Relaxed structures: C2/c Li3TaO4(001) on Pnma SrZrO3(010)

1 cell of Li3TaO4(001) on 1 of SrZrO3(010), with [110] along [001]; the film is strained by −2.4% and −3.2% in the plane and +2.9% along its normal. The learned potential PET-MAD placed the film on the substrate, for up to three pairs of terminations. DFT then relaxed up to 6 Å on each side of the interface, with the rest of the substrate held and the rest of the film rigid, and the same atoms of each slab alone.

The interface (30 Li, 70 O, 10 Sr, 10 Ta and 10 Zr atoms), relaxed in r2SCAN+rVV10:
130
Lattice="5.782 0 0 0 5.8258 0 0 0 53.76" pbc="T T F"
O 3.272 2.736 6.609
O 5.402 5.648 6.608
Sr 3.007 0.238 6.753
Sr 5.671 3.154 6.758
O 1.163 1.737 8.355
O 1.73 4.651 8.354
Zr 0.014 0.02 8.609
Zr 2.879 2.931 8.609
O 4.058 1.171 8.91
O 4.616 4.085 8.911
O 0.414 0.118 10.706
Sr 5.761 2.729 10.72
O 2.478 3.032 10.706
Sr 2.914 5.641 10.719
O 4.118 1.238 12.431
O 4.555 4.151 12.431
Zr 0 0 12.744
Zr 2.891 2.913 12.744
O 1.227 1.675 13.057
O 1.664 4.588 13.057
Sr 2.855 0.178 14.795
O 3.312 2.806 14.795
Sr 0.036 3.091 14.795
O 5.361 5.718 14.795
O 1.227 1.675 16.532
O 1.664 4.588 16.532
Zr 0 0 16.845
Zr 2.891 2.913 16.845
O 4.118 1.238 17.158
O 4.555 4.151 17.158
O 0.42 0.107 18.896
Sr 5.746 2.735 18.896
O 2.47 3.02 18.896
Sr 2.927 5.648 18.896
O 4.543 4.163 20.589
O 4.128 1.247 20.664
Zr 2.884 2.904 20.938
Zr 0.007 5.805 20.936
O 1.66 4.586 21.219
O 1.238 1.663 21.288
Sr 2.886 0.057 23.023
Sr 0.016 3.045 23.027
O 3.314 3.003 22.981
O 5.361 5.647 22.986
O 1.41 1.514 24.624
O 1.487 4.424 24.691
Zr 0.037 0.074 24.976
Zr 2.85 2.899 24.976
O 4.297 1.427 25.096
O 4.381 4.344 25.374
Li 4.339 1.424 27.161
O 2.94 2.992 27.151
O 5.779 5.741 27.155
Ta 4.462 4.259 27.37
Li 1.357 1.555 27.538
O 5.759 2.944 27.54
Li 1.488 4.333 27.549
O 2.965 5.756 27.604
O 4.331 4.43 29.386
Ta 2.952 0.188 29.548
O 1.533 1.425 29.519
Li 0.033 0.107 29.601
O 4.338 1.432 29.635
Li 0.017 2.768 29.557
Li 2.96 2.931 29.692
O 1.553 4.417 29.701
O 0.072 2.962 31.64
Li 4.365 4.375 31.63
O 2.891 5.743 31.552
Li 1.396 1.46 31.744
Li 4.541 1.453 31.687
Ta 1.305 4.367 31.683
O 0.071 5.777 31.718
O 2.872 2.954 31.814
O 1.57 4.324 33.669
Li 3.039 5.824 33.72
Li 5.654 0.01 33.807
O 4.343 1.491 33.753
Ta 3.133 2.916 33.796
O 4.374 4.31 33.848
O 1.538 1.53 33.934
Li 0.069 2.905 33.899
O 2.877 2.854 35.784
Li 1.49 4.356 35.823
O 0.081 0.049 35.868
Ta 1.503 1.265 35.922
Li 4.385 4.554 35.91
O 2.888 0.015 35.956
Li 4.392 1.362 35.993
O 0.095 2.849 36.05
O 1.454 1.523 37.902
Li 2.939 3.013 37.955
Ta 0.048 3.107 38.031
O 4.449 4.361 37.999
Li 2.948 5.646 38.043
Li 0.062 0.016 38.134
O 1.47 4.322 38.082
O 4.453 1.521 38.169
O 0.01 2.842 40.019
O 2.955 0.066 40.1
Li 1.477 1.47 40.058
Li 1.68 4.366 40.147
Ta 4.196 1.46 40.157
O 2.99 2.886 40.203
Li 4.298 4.376 40.234
O 5.76 0.049 40.285
O 4.457 1.422 42.135
Li 0.161 2.918 42.178
O 1.491 4.422 42.23
Ta 0.247 0.002 42.268
O 1.474 1.417 42.316
Li 2.812 2.931 42.287
Li 2.971 5.805 42.296
O 4.453 4.457 42.421
Li 4.37 1.464 44.174
O 5.781 5.79 44.233
O 3.02 2.976 44.335
Li 1.546 4.255 44.292
Li 1.479 1.65 44.435
O 0.035 2.932 44.467
Ta 4.447 4.192 44.467
O 2.993 5.813 44.582
O 4.414 4.438 46.387
Ta 2.861 0.216 46.5
O 1.529 1.525 46.52
Li 5.723 2.625 46.631
Li 2.854 3.056 46.909
Li 0.055 5.783 46.955
O 4.285 1.297 47.105
O 1.782 4.67 47.18

The strained slab of C2/c Li3TaO4(001) alone (30 Li, 40 O and 10 Ta atoms), relaxed in r2SCAN+rVV10:
80
Lattice="5.782 0 0 0 5.8258 0 0 0 33.6" pbc="T T F"
O 5.541 5.523 6.58
O 3.045 3.074 6.661
Li 4.476 1.318 6.83
Li 1.488 4.413 6.782
Li 1.61 1.749 7.131
O 0.01 2.846 7.25
Ta 4.464 4.16 7.267
O 2.916 5.755 7.381
O 4.338 4.384 9.188
Ta 2.885 0.177 9.3
O 1.516 1.437 9.308
Li 0.062 2.728 9.338
O 4.311 1.394 9.441
Li 0.003 0.11 9.485
O 1.549 4.409 9.542
Li 2.956 2.908 9.609
O 2.879 5.74 11.349
Li 4.509 1.439 11.492
O 0.07 2.958 11.462
Ta 1.3 4.371 11.511
Li 4.356 4.39 11.482
O 0.057 5.777 11.543
Li 1.393 1.453 11.6
O 2.87 2.948 11.643
O 1.568 4.322 13.498
Li 3.037 5.822 13.549
Li 5.652 0.008 13.635
O 4.34 1.49 13.581
Ta 3.13 2.914 13.624
Li 0.067 2.903 13.727
O 4.371 4.308 13.676
O 1.536 1.528 13.763
O 2.874 2.852 15.612
O 0.079 0.047 15.697
Ta 1.5 1.263 15.75
Li 1.487 4.354 15.651
Li 4.383 4.552 15.739
O 2.885 0.013 15.785
Li 4.389 1.36 15.821
O 0.092 2.847 15.879
O 1.451 1.522 17.73
Li 2.937 3.011 17.784
O 4.446 4.359 17.828
Ta 0.045 3.105 17.859
O 1.468 4.32 17.911
Li 2.945 5.644 17.871
Li 0.06 0.014 17.962
O 4.45 1.519 17.998
O 0.007 2.841 19.847
O 2.952 0.065 19.929
Li 1.475 1.468 19.886
Ta 4.194 1.458 19.985
O 2.987 2.884 20.031
Li 1.678 4.364 19.975
O 5.758 0.047 20.114
Li 4.295 4.374 20.062
O 4.455 1.42 21.963
Li 0.159 2.916 22.006
Ta 0.244 0 22.097
O 1.472 1.415 22.144
Li 2.81 2.929 22.116
O 1.489 4.42 22.059
Li 2.969 5.803 22.124
O 4.45 4.455 22.249
Li 4.368 1.462 24.002
Li 1.544 4.253 24.121
O 5.779 5.788 24.061
O 3.017 2.974 24.163
Li 1.476 1.648 24.263
O 0.032 2.93 24.295
Ta 4.444 4.191 24.295
O 2.99 5.811 24.41
O 4.412 4.436 26.216
Ta 2.858 0.214 26.329
O 1.526 1.524 26.349
Li 5.721 2.623 26.46
Li 2.851 3.054 26.737
Li 0.053 5.781 26.783
O 4.283 1.296 26.933
O 1.78 4.668 27.008

The interface (30 Li, 70 O, 10 Sr, 10 Ta and 10 Zr atoms), relaxed in r2SCAN+rVV10:
130
Lattice="5.782 0 0 0 5.8258 0 0 0 53.76" pbc="T T F"
O 3.272 2.736 6.589
O 5.402 5.648 6.588
Sr 3.007 0.238 6.732
Sr 5.671 3.154 6.737
O 1.163 1.737 8.335
O 1.73 4.651 8.334
Zr 0.014 0.02 8.589
Zr 2.879 2.931 8.589
O 4.058 1.171 8.889
O 4.616 4.085 8.89
O 0.414 0.118 10.685
Sr 5.761 2.729 10.7
O 2.478 3.032 10.685
Sr 2.914 5.641 10.699
O 4.118 1.238 12.41
O 4.555 4.151 12.41
Zr 0 0 12.723
Zr 2.891 2.913 12.723
O 1.227 1.675 13.036
O 1.664 4.588 13.036
Sr 2.855 0.178 14.774
O 3.312 2.806 14.774
Sr 0.036 3.091 14.774
O 5.361 5.718 14.774
O 1.227 1.675 16.512
O 1.664 4.588 16.512
Zr 0 0 16.825
Zr 2.891 2.913 16.825
O 4.118 1.238 17.138
O 4.555 4.151 17.138
O 0.42 0.107 18.876
Sr 5.746 2.735 18.876
O 2.47 3.02 18.876
Sr 2.927 5.648 18.876
O 4.128 1.247 20.647
O 4.543 4.164 20.567
Zr 2.885 2.903 20.917
Zr 0.008 5.804 20.916
O 1.66 4.586 21.197
O 1.238 1.663 21.269
Sr 2.888 0.049 23.003
Sr 0.018 3.044 23.01
O 3.315 3.015 22.959
O 5.365 5.642 22.966
O 1.416 1.511 24.596
O 1.486 4.422 24.689
Zr 0.038 0.076 24.957
Zr 2.855 2.896 24.953
O 4.304 1.432 25.073
O 4.379 4.349 25.355
O 2.935 3.001 27.126
O 0.006 5.735 27.131
Li 4.335 1.422 27.156
Ta 4.46 4.26 27.354
Li 1.361 1.563 27.531
O 5.752 2.939 27.52
Li 1.481 4.333 27.451
O 3.003 5.792 27.592
O 4.327 4.42 29.372
Ta 2.771 0.007 29.54
O 1.518 1.41 29.506
Li 0.153 2.916 29.545
O 1.524 4.421 29.587
Li 0.026 5.804 29.581
O 4.311 1.415 29.726
Li 2.846 2.919 29.7
O 3.013 0.03 31.551
O 0.015 2.859 31.647
Li 4.471 4.366 31.645
O 0.024 0.035 31.726
Ta 4.572 1.445 31.694
Li 1.337 4.35 31.678
Li 1.515 1.445 31.751
O 2.983 2.838 31.826
Li 2.925 0.002 33.718
O 4.312 1.504 33.679
Ta 2.938 3.092 33.817
O 1.516 4.309 33.764
Li 0.038 5.63 33.806
O 1.53 1.509 33.946
Li 0.045 2.996 33.888
O 4.323 4.343 33.852
O 2.889 2.834 35.797
Ta 1.483 1.251 35.926
Li 4.374 1.345 35.85
Li 4.383 4.538 35.938
O 0.102 5.822 35.894
O 2.905 0.036 35.977
Li 1.498 4.342 36.029
O 0.106 2.837 36.065
O 1.445 1.515 37.914
Li 2.912 2.887 37.953
O 4.39 4.291 37.996
Li 3.115 5.818 38.042
O 4.425 1.472 38.098
Ta 5.631 2.898 38.052
Li 5.733 5.808 38.129
O 1.413 4.309 38.181
O 0.117 2.944 40.037
Li 1.586 1.444 40.088
O 2.889 5.777 40.12
Li 4.201 1.432 40.175
O 2.92 2.958 40.216
Ta 1.679 4.352 40.163
Li 4.398 4.364 40.266
O 0.085 5.738 40.302
O 1.431 4.407 42.147
O 4.422 1.426 42.244
Li 0.031 2.922 42.203
Li 2.945 0.09 42.288
Ta 0.041 0.177 42.285
O 1.449 1.414 42.326
Li 2.94 2.761 42.305
O 4.423 4.448 42.44
Li 1.538 4.251 44.177
O 0.01 5.756 44.246
Li 4.358 1.45 44.315
O 3.013 2.952 44.359
Li 1.466 1.634 44.453
O 0.045 2.948 44.48
Ta 4.432 4.18 44.484
O 2.967 5.784 44.6
O 4.394 4.422 46.405
Ta 2.74 0.106 46.52
O 1.416 1.423 46.531
Li 0.355 3.065 46.643
Li 5.686 0.117 46.944
Li 3.006 2.929 46.958
O 1.695 4.485 47.13
O 4.09 1.208 47.202

The strained slab of C2/c Li3TaO4(001) alone (30 Li, 40 O and 10 Ta atoms), relaxed in r2SCAN+rVV10:
80
Lattice="5.782 0 0 0 5.8258 0 0 0 33.6" pbc="T T F"
O 3.041 3.158 6.632
O 5.602 5.505 6.564
Li 4.545 1.288 6.811
Li 1.536 4.485 6.754
Li 1.671 1.804 7.143
O 0.004 2.82 7.252
Ta 4.498 4.166 7.26
O 3.009 0.021 7.375
O 4.351 4.396 9.182
Ta 2.756 0.05 9.292
O 1.533 1.452 9.3
Li 0.214 2.885 9.337
O 1.534 4.453 9.431
O 4.329 1.409 9.541
Li 0.042 5.794 9.478
Li 2.827 2.964 9.628
O 3.021 0.043 11.345
O 0.031 0.039 11.549
Ta 4.569 1.443 11.508
O 0.015 2.86 11.464
Li 1.35 4.371 11.492
Li 4.472 4.375 11.496
Li 1.518 1.436 11.594
O 2.985 2.848 11.643
Li 2.925 0.007 13.535
O 4.312 1.509 13.496
Ta 2.938 3.098 13.634
O 1.517 4.314 13.581
Li 0.038 5.635 13.623
Li 0.045 3.001 13.705
O 4.323 4.348 13.669
O 1.53 1.514 13.763
O 2.889 2.84 15.614
O 0.102 0.002 15.711
Ta 1.483 1.256 15.743
Li 4.375 1.35 15.668
O 2.906 0.041 15.795
Li 1.498 4.347 15.846
Li 4.383 4.543 15.755
O 0.106 2.842 15.882
O 1.445 1.521 17.731
Li 2.913 2.893 17.77
O 4.39 4.297 17.813
O 4.425 1.477 17.915
Ta 5.631 2.903 17.869
Li 3.116 5.823 17.859
Li 5.733 5.813 17.946
O 1.414 4.314 17.998
Li 1.586 1.45 19.905
O 0.117 2.95 19.854
O 2.89 5.782 19.937
Li 4.201 1.438 19.992
O 2.92 2.963 20.033
Ta 1.679 4.357 19.98
Li 4.398 4.369 20.083
O 0.085 5.744 20.119
Li 0.032 2.928 22.02
O 1.432 4.412 21.964
Li 2.946 0.095 22.105
Ta 0.042 0.182 22.102
O 1.449 1.419 22.143
O 4.422 1.431 22.061
Li 2.941 2.767 22.122
O 4.423 4.454 22.257
Li 1.538 4.256 23.994
Li 4.358 1.456 24.132
O 0.01 5.761 24.064
O 3.014 2.957 24.176
Li 1.467 1.639 24.27
O 0.046 2.953 24.297
Ta 4.432 4.186 24.301
O 2.967 5.79 24.417
O 4.394 4.427 26.222
Ta 2.74 0.111 26.337
O 1.416 1.429 26.348
Li 0.356 3.07 26.46
Li 5.687 0.122 26.762
Li 3.006 2.934 26.775
O 1.695 4.49 26.947
O 4.091 1.214 27.02

The interface (30 Li, 70 O, 10 Sr, 10 Ta and 10 Zr atoms), relaxed in r2SCAN+rVV10:
130
Lattice="5.782 0 0 0 5.8258 0 0 0 53.76" pbc="T T F"
O 4.189 1.306 6.565
O 4.484 4.22 6.56
Zr 5.714 0.023 6.838
Zr 2.957 2.938 6.837
O 1.35 1.535 7.06
O 1.542 4.449 7.062
Sr 2.829 0.134 8.681
Sr 0.061 3.045 8.68
O 3.302 2.832 8.791
O 5.373 5.742 8.791
O 1.225 1.672 10.518
O 1.665 4.585 10.519
Zr 2.884 2.901 10.849
Zr 0.005 5.813 10.85
O 4.118 1.238 11.148
O 4.555 4.151 11.148
O 0.42 0.107 12.886
Sr 5.746 2.735 12.886
O 2.47 3.02 12.886
Sr 2.927 5.648 12.886
O 4.118 1.238 14.624
O 4.555 4.151 14.624
Zr 0 0 14.937
Zr 2.891 2.913 14.937
O 1.227 1.675 15.25
O 1.664 4.588 15.25
Sr 2.855 0.178 16.988
O 3.312 2.806 16.988
Sr 0.036 3.091 16.988
O 5.361 5.718 16.988
O 1.227 1.675 18.726
O 1.664 4.588 18.726
Zr 0 0 19.038
Zr 2.891 2.913 19.038
O 4.118 1.238 19.351
O 4.555 4.151 19.351
O 0.416 0.114 21.092
Sr 5.758 2.736 21.079
O 2.474 3.028 21.074
Sr 2.928 5.638 21.087
O 4.098 1.192 22.887
O 4.605 4.13 22.865
Zr 0.023 5.819 23.105
Zr 2.881 2.92 23.186
O 1.179 1.7 23.432
O 1.707 4.655 23.408
Sr 2.92 0.188 25.141
O 3.251 2.85 25.128
Sr 5.712 3.033 25.127
O 5.459 5.715 25.264
Li 2.926 3.042 26.995
O 1.129 4.213 27.099
Ta 0.066 0.009 27.203
O 1.545 1.221 27.172
O 4.603 1.516 27.371
O 4.144 4.624 27.592
Li 0.371 2.657 27.831
Li 3.09 0.513 27.96
O 0.027 5.733 29.31
O 2.949 2.981 29.547
Ta 4.346 4.23 29.513
Li 4.521 1.461 29.63
O 5.77 2.975 29.637
Li 1.441 4.334 29.552
Li 1.5 1.591 29.729
O 3.003 0.035 29.765
O 4.337 4.483 31.536
Li 0.037 0.003 31.667
Ta 2.77 0.023 31.748
O 1.527 1.429 31.683
Li 2.862 2.937 31.737
Li 0.192 2.962 31.707
O 1.528 4.45 31.769
O 4.339 1.441 31.871
O 3.037 0.075 33.722
Ta 4.599 1.483 33.848
O 0.028 2.908 33.805
Li 4.506 4.401 33.773
O 0.058 0.089 33.901
Li 1.339 4.389 33.86
Li 1.536 1.494 33.951
O 3.005 2.869 33.987
O 4.343 1.545 35.837
Li 2.956 0.043 35.876
O 1.548 4.35 35.921
Li 0.077 3.037 36.045
Ta 2.969 3.134 35.974
O 4.354 4.384 36.009
Li 0.07 5.671 35.963
O 1.561 1.55 36.103
Li 4.406 1.386 38.008
O 2.92 2.876 37.954
O 0.133 0.038 38.052
O 2.937 0.077 38.135
Ta 1.514 1.292 38.084
Li 4.415 4.579 38.096
O 0.138 2.878 38.222
Li 1.529 4.383 38.187
O 1.476 1.557 40.072
Li 2.944 2.929 40.111
Li 3.147 0.033 40.199
Ta 5.663 2.939 40.21
O 4.421 4.333 40.153
Li 5.765 0.023 40.287
O 4.456 1.513 40.256
O 1.445 4.35 40.338
Li 1.628 1.481 42.23
O 0.142 2.977 42.187
Li 4.279 1.468 42.34
Ta 1.714 4.397 42.321
Li 4.438 4.42 42.349
O 2.958 5.803 42.283
O 2.941 2.982 42.368
O 0.138 5.768 42.474
Li 0.055 2.935 44.227
Li 3.013 0.144 44.345
O 1.466 4.435 44.286
O 4.487 1.423 44.388
Ta 0.131 0.207 44.52
O 1.501 1.467 44.52
Li 2.945 2.749 44.488
O 4.46 4.412 44.634
O 0.099 5.787 46.44
O 2.996 2.874 46.573
Ta 4.327 4.183 46.553
Li 1.408 1.774 46.684
Li 4.32 1.343 46.961
Li 1.522 4.442 47.008
O 5.752 3.102 47.157
O 3.249 5.555 47.233
